Relaxed structures: P-3m1 La2O3(0001) on I4/mmm SnF4(001)

6 cells of La2O3(0001) on 5 of SnF4(001), with [11-20] along [100]; the film is strained by +3.6% and −0.3% in the plane and −2.0% along its normal. The learned potential PET-MAD placed the film on the substrate, for up to three pairs of terminations. DFT then relaxed up to 6 Å on each side of the interface, with the rest of the substrate held and the rest of the film rigid, and the same atoms of each slab alone.

The interface (100 F, 36 La, 54 O and 25 Sn atoms), relaxed in r2SCAN+rVV10:
215
Lattice="4.0647 0 0 0 20.3235 0 0 0 50.4" pbc="T T F"
F 4.053 0 6.644
F 4.053 4.065 6.644
F 4.053 8.13 6.644
F 4.053 12.194 6.644
F 4.053 16.259 6.644
F 4.063 2.03 8.506
F 2.028 4.061 8.507
Sn 4.061 4.061 8.521
F 4.063 6.095 8.506
F 2.028 8.126 8.507
Sn 4.061 8.126 8.521
F 4.063 10.159 8.506
F 2.028 12.191 8.507
Sn 4.061 12.19 8.521
F 4.063 14.224 8.506
F 2.028 16.255 8.507
Sn 4.061 16.255 8.521
F 4.063 18.288 8.506
F 2.028 20.32 8.507
Sn 4.061 20.32 8.521
F 4.061 0.003 10.412
F 4.061 4.067 10.412
F 4.061 8.132 10.412
F 4.061 12.197 10.412
F 4.061 16.261 10.412
F 2.03 2.034 10.544
F 2.03 6.099 10.544
F 2.03 10.163 10.544
F 2.03 14.228 10.544
F 2.03 18.293 10.544
F 2.032 0 12.436
F 0 2.032 12.436
Sn 2.032 2.032 12.436
F 2.032 4.065 12.436
F 0 6.097 12.436
Sn 2.032 6.097 12.436
F 2.032 8.129 12.436
F 0 10.162 12.436
Sn 2.032 10.162 12.436
F 2.032 12.194 12.436
F 0 14.226 12.436
Sn 2.032 14.226 12.436
F 2.032 16.259 12.436
F 0 18.291 12.436
Sn 2.032 18.291 12.436
F 0 0 14.339
F 2.032 2.032 14.336
F 0 4.065 14.339
F 2.032 6.097 14.336
F 0 8.129 14.339
F 2.032 10.162 14.336
F 0 12.194 14.339
F 2.032 14.226 14.336
F 0 16.259 14.339
F 2.032 18.291 14.336
Sn 0 0 16.239
F 2.032 0 16.239
F 0 2.032 16.239
Sn 0 4.065 16.239
F 2.032 4.065 16.239
F 0 6.097 16.239
Sn 0 8.129 16.239
F 2.032 8.129 16.239
F 0 10.162 16.239
Sn 0 12.194 16.239
F 2.032 12.194 16.239
F 0 14.226 16.239
Sn 0 16.259 16.239
F 2.032 16.259 16.239
F 0 18.291 16.239
F 0 0 18.139
F 2.032 2.032 18.142
F 0 4.065 18.139
F 2.032 6.097 18.142
F 0 8.129 18.139
F 2.032 10.162 18.142
F 0 12.194 18.139
F 2.032 14.226 18.142
F 0 16.259 18.139
F 2.032 18.291 18.142
F 2.032 0 20.042
F 0 2.032 20.042
Sn 2.032 2.032 20.042
F 2.032 4.065 20.042
F 0 6.097 20.042
Sn 2.032 6.097 20.042
F 2.032 8.129 20.042
F 0 10.162 20.042
Sn 2.032 10.162 20.042
F 2.032 12.194 20.042
F 0 14.226 20.042
Sn 2.032 14.226 20.042
F 2.032 16.259 20.042
F 0 18.291 20.042
Sn 2.032 18.291 20.042
F 2.018 2.029 21.947
F 0.001 4.078 21.922
F 2.038 6.098 21.946
F 0.067 8.128 21.903
F 2.026 10.169 21.949
F 4 12.206 21.919
F 2.033 18.274 21.948
F 2.023 14.23 21.95
F 0.115 16.268 21.96
F 4.04 20.307 21.973
Sn 4.051 4.079 23.813
Sn 0.131 8.129 23.792
Sn 3.909 12.183 23.807
Sn 0.187 16.256 23.85
Sn 4 0.009 23.862
F 4.064 2.057 23.894
F 2.019 4.072 23.913
F 0.027 6.103 23.874
F 2.163 8.13 23.883
F 0.018 10.148 23.875
F 1.877 12.208 23.886
F 2.219 16.282 23.925
F 0.004 14.211 23.957
F 0.022 18.297 24.028
F 1.967 20.315 23.951
F 4.024 4.125 25.711
F 0.232 8.079 25.691
F 3.728 12.072 25.701
F 3.918 0.156 25.755
F 0.354 16.216 25.751
O 2.975 2.439 27.799
O 1.101 5.87 27.791
O 2.987 9.293 27.852
O 1.115 12.69 27.903
O 1.108 19.364 27.876
O 2.966 16.029 27.976
La 0.953 1.365 28.282
La 3.124 4.758 28.258
La 0.969 8.164 28.291
La 3.129 11.576 28.325
La 0.954 14.962 28.377
La 3.119 18.334 28.381
O 3.135 0.154 29.821
O 0.943 3.528 29.785
O 3.135 6.914 29.796
O 0.958 10.321 29.835
O 3.135 13.695 29.873
O 0.96 17.108 29.882
La 3.064 2.368 31.221
La 1.02 5.75 31.216
La 3.068 9.141 31.222
La 1.028 12.525 31.235
La 3.061 15.92 31.243
La 1.026 19.309 31.245
O 1.033 1.284 31.879
O 3.053 4.66 31.871
O 1.034 8.041 31.87
O 3.059 11.425 31.886
O 1.033 14.825 31.884
O 3.056 18.222 31.888
O 3.06 2.35 33.653
O 1.028 5.737 33.653
O 3.06 9.124 33.653
O 1.028 12.512 33.653
O 3.06 15.899 33.653
O 1.028 19.286 33.653
La 1.03 1.264 34.282
La 3.063 4.652 34.282
La 1.03 8.039 34.282
La 3.063 11.426 34.282
La 1.03 14.813 34.282
La 3.063 18.2 34.282
O 3.059 0.102 35.741
O 1.027 3.489 35.741
O 3.059 6.877 35.741
O 1.027 10.264 35.741
O 3.059 13.651 35.741
O 1.027 17.038 35.741
La 3.063 2.332 37.194
La 1.031 5.719 37.194
La 3.063 9.106 37.194
La 1.031 12.494 37.194
La 3.063 15.881 37.194
La 1.031 19.268 37.194
O 1.031 1.246 37.827
O 3.063 4.633 37.827
O 1.031 8.02 37.827
O 3.063 11.408 37.827
O 1.031 14.795 37.827
O 3.063 18.182 37.827
O 3.063 2.321 39.59
O 1.03 5.708 39.59
O 3.063 9.095 39.59
O 1.03 12.483 39.59
O 3.063 15.87 39.59
O 1.03 19.257 39.59
La 1.03 1.238 40.239
La 3.062 4.625 40.239
La 1.03 8.012 40.239
La 3.062 11.4 40.239
La 1.03 14.787 40.239
La 3.062 18.174 40.239
O 3.066 0.049 41.697
O 1.034 3.436 41.697
O 3.066 6.823 41.697
O 1.034 10.211 41.697
O 3.066 13.598 41.697
O 1.034 16.985 41.697
La 3.065 2.175 43.216
La 1.032 5.562 43.216
La 3.065 8.95 43.216
La 1.032 12.337 43.216
La 3.065 15.724 43.216
La 1.032 19.111 43.216
O 1.034 1.096 43.802
O 3.067 4.483 43.802
O 1.034 7.87 43.802
O 3.067 11.257 43.802
O 1.034 14.645 43.802
O 3.067 18.032 43.802

The strained slab of P-3m1 La2O3(0001) alone (36 La and 54 O atoms), relaxed in r2SCAN+rVV10:
90
Lattice="4.0647 0 0 0 20.3235 0 0 0 30.24" pbc="T T F"
O 3.069 2.47 7.132
O 1.037 5.858 7.132
O 3.069 9.245 7.132
O 1.037 12.632 7.132
O 3.069 16.019 7.132
O 1.037 19.407 7.132
La 1.037 1.385 7.695
La 3.069 4.772 7.695
La 1.037 8.16 7.695
La 3.069 11.547 7.695
La 1.037 14.934 7.695
La 3.069 18.321 7.695
O 3.07 0.143 9.171
O 1.038 3.531 9.171
O 3.07 6.918 9.171
O 1.038 10.305 9.171
O 3.07 13.692 9.171
O 1.038 17.08 9.171
La 3.069 2.353 10.611
La 1.037 5.74 10.611
La 3.069 9.127 10.611
La 1.037 12.514 10.611
La 3.069 15.902 10.611
La 1.037 19.289 10.611
O 1.037 1.261 11.243
O 3.069 4.648 11.243
O 1.037 8.035 11.243
O 3.069 11.422 11.243
O 1.037 14.81 11.243
O 3.069 18.197 11.243
O 3.068 2.334 13.029
O 1.036 5.721 13.029
O 3.068 9.108 13.029
O 1.036 12.496 13.029
O 3.068 15.883 13.029
O 1.036 19.27 13.029
La 1.039 1.248 13.658
La 3.071 4.636 13.658
La 1.039 8.023 13.658
La 3.071 11.41 13.658
La 1.039 14.797 13.658
La 3.071 18.185 13.658
O 3.067 0.086 15.117
O 1.035 3.474 15.117
O 3.067 6.861 15.117
O 1.035 10.248 15.117
O 3.067 13.635 15.117
O 1.035 17.023 15.117
La 3.071 2.316 16.57
La 1.039 5.703 16.57
La 3.071 9.091 16.57
La 1.039 12.478 16.57
La 3.071 15.865 16.57
La 1.039 19.252 16.57
O 1.039 1.23 17.203
O 3.072 4.617 17.203
O 1.039 8.005 17.203
O 3.072 11.392 17.203
O 1.039 14.779 17.203
O 3.072 18.166 17.203
O 3.071 2.305 18.966
O 1.038 5.692 18.966
O 3.071 9.08 18.966
O 1.038 12.467 18.966
O 3.071 15.854 18.966
O 1.038 19.241 18.966
La 1.038 1.222 19.615
La 3.07 4.609 19.615
La 1.038 7.997 19.615
La 3.07 11.384 19.615
La 1.038 14.771 19.615
La 3.07 18.158 19.615
O 3.074 0.033 21.073
O 1.042 3.42 21.073
O 3.074 6.808 21.073
O 1.042 10.195 21.073
O 3.074 13.582 21.073
O 1.042 16.969 21.073
La 3.073 2.159 22.592
La 1.04 5.547 22.592
La 3.073 8.934 22.592
La 1.04 12.321 22.592
La 3.073 15.708 22.592
La 1.04 19.096 22.592
O 1.042 1.08 23.178
O 3.075 4.467 23.178
O 1.042 7.854 23.178
O 3.075 11.242 23.178
O 1.042 14.629 23.178
O 3.075 18.016 23.178
